Relaxed structures: Y3PdIn5

One point defect at a time was put into Y3PdIn5: Y vacancy; Pd interstitial; In interstitial. The perfect cell has 27 atoms. Its lattice was held, and the atoms relaxed.

Y3PdIn5 (P31m), relaxed in r2SCAN:
{"group": "P31m", "cell": {"a": 7.449, "c": 4.498}, "sites": [["In", "2b", "1/3", "2/3", 0.4997], ["In", "3c", 0, 0.2393, 0.5002], ["Pd", "1a", 0, 0, 0.0002], ["Y", "3c", 0, 0.5975, 0.9999]]}

Y3PdIn5 (P31m), relaxed in PBEsol:
{"group": "P31m", "cell": {"a": 7.385, "c": 4.435}, "sites": [["In", "2b", "1/3", "2/3", 0.4997], ["In", "3c", 0, 0.2397, 0.5002], ["Pd", "1a", 0, 0, 0.0002], ["Y", "3c", 0, 0.5967, 0.9999]]}

A neutral Y vacancy in Y3PdIn5 (P31m), 27-atom cell, relaxed in r2SCAN:
26
Lattice="7.449 0 4.498 -3.7245 6.451 4.498 -3.7245 -6.451 4.498" pbc="T T T"
In -0.883 1.53 2.207
In -0.895 -1.55 2.257
In 1.79 0 2.257
Y -2.188 -3.873 4.528
Y 1.507 -2.611 4.533
Y -3.005 0.028 4.468
Pd 0.013 -0.023 4.512
Y 4.448 -0.041 4.528
Y 1.478 2.617 4.468
Y -2.213 3.833 4.465
Pd -3.701 6.411 4.493
In -3.766 -2.153 6.642
In 3.747 2.185 6.642
In -0.889 1.54 6.72
In 0.048 -4.281 6.848
In 3.684 -2.182 6.848
In -0.887 -1.547 6.812
In 1.783 -0.005 6.812
In -3.725 2.153 6.754
In -0.002 4.303 6.754
Y -3.038 0.004 8.993
Pd -0.062 0.108 8.988
Y 1.516 2.633 8.993
In -0.871 -1.538 11.167
In 1.767 -0.015 11.167
In -0.882 1.528 11.318

A neutral Y vacancy in Y3PdIn5 (P31m), 27-atom cell, relaxed in PBEsol:
26
Lattice="7.3848 0 4.4354 -3.6924 6.3954 4.4354 -3.6924 -6.3954 4.4354" pbc="T T T"
In -0.892 -1.542 2.231
In 1.781 0.002 2.231
In -0.874 1.513 2.174
Y -2.97 0.046 4.399
Y 1.445 2.595 4.399
Y -2.194 3.799 4.398
Pd -3.665 6.348 4.431
Y -2.143 -3.843 4.474
Y 1.502 -2.601 4.477
Y 4.399 -0.066 4.474
Pd 0.016 -0.028 4.451
In -3.746 -2.134 6.523
In 3.721 2.177 6.523
In -0.884 1.532 6.626
In -0.892 -1.533 6.713
In 1.773 0.006 6.713
In -3.689 2.137 6.657
In -0.006 4.263 6.657
In 0.058 -4.239 6.784
In 3.642 -2.169 6.784
Y -3.02 0.005 8.866
Pd -0.06 0.104 8.859
Y 1.505 2.618 8.866
In -0.873 -1.523 11.01
In 1.755 -0.006 11.01
In -0.873 1.511 11.162

A neutral Pd interstitial in Y3PdIn5 (P31m), 27-atom cell, relaxed in r2SCAN:
28
Lattice="7.449 0 4.498 -3.7245 6.451 4.498 -3.7245 -6.451 4.498" pbc="T T T"
In -0.854 -1.672 2.24
In 1.824 -0.087 2.251
In -0.911 1.366 2.414
Y -1.786 -3.928 4.473
Y 1.579 -2.723 4.496
Pd 0.054 -0.161 4.503
Y -3.013 -0.128 4.464
Y 4.516 -0.09 4.547
Y 1.499 2.506 4.491
Y -2.176 3.755 4.49
Pd -3.617 6.233 4.522
In -3.751 -2.288 6.706
In -0.947 -1.618 6.689
In 1.814 -0.076 6.722
In -0.833 1.466 6.672
In -3.616 2.024 6.668
In 3.723 2.071 6.748
In 0.063 -4.409 6.832
In 3.723 -2.284 6.783
In 0.013 4.214 6.758
In 2.788 4.825 6.833
Pd -0.072 0.065 8.934
Pd 3.124 -3.938 9.02
Y 1.13 -2.389 9.013
Y -2.996 -0.119 8.986
Y 1.52 2.523 9.015
In -0.892 1.378 11.139
In 1.818 -0.064 11.265

A neutral Pd interstitial in Y3PdIn5 (P31m), 27-atom cell, relaxed in PBEsol:
28
Lattice="7.3848 0 4.4354 -3.6924 6.3954 4.4354 -3.6924 -6.3954 4.4354" pbc="T T T"
In -0.845 -1.663 2.206
In 1.813 -0.081 2.222
In -0.906 1.351 2.403
Y -1.764 -3.889 4.415
Y 1.567 -2.71 4.432
Pd 0.061 -0.173 4.444
Y -2.992 -0.13 4.402
Y 1.49 2.491 4.43
Y -2.157 3.725 4.427
Y 4.472 -0.095 4.488
Pd -3.589 6.187 4.457
In -3.722 -2.269 6.613
In -0.944 -1.605 6.602
In 1.805 -0.075 6.631
In -0.827 1.46 6.567
In -3.584 2.006 6.569
In 0.067 -4.367 6.747
In 3.693 -2.271 6.692
In 3.697 2.057 6.651
In 0.012 4.181 6.662
In 2.763 4.784 6.733
Pd -0.069 0.062 8.802
Pd 3.09 -3.916 8.9
Y 1.122 -2.365 8.888
Y -2.98 -0.115 8.858
Y 1.509 2.509 8.884
In -0.889 1.365 10.972
In 1.801 -0.057 11.101
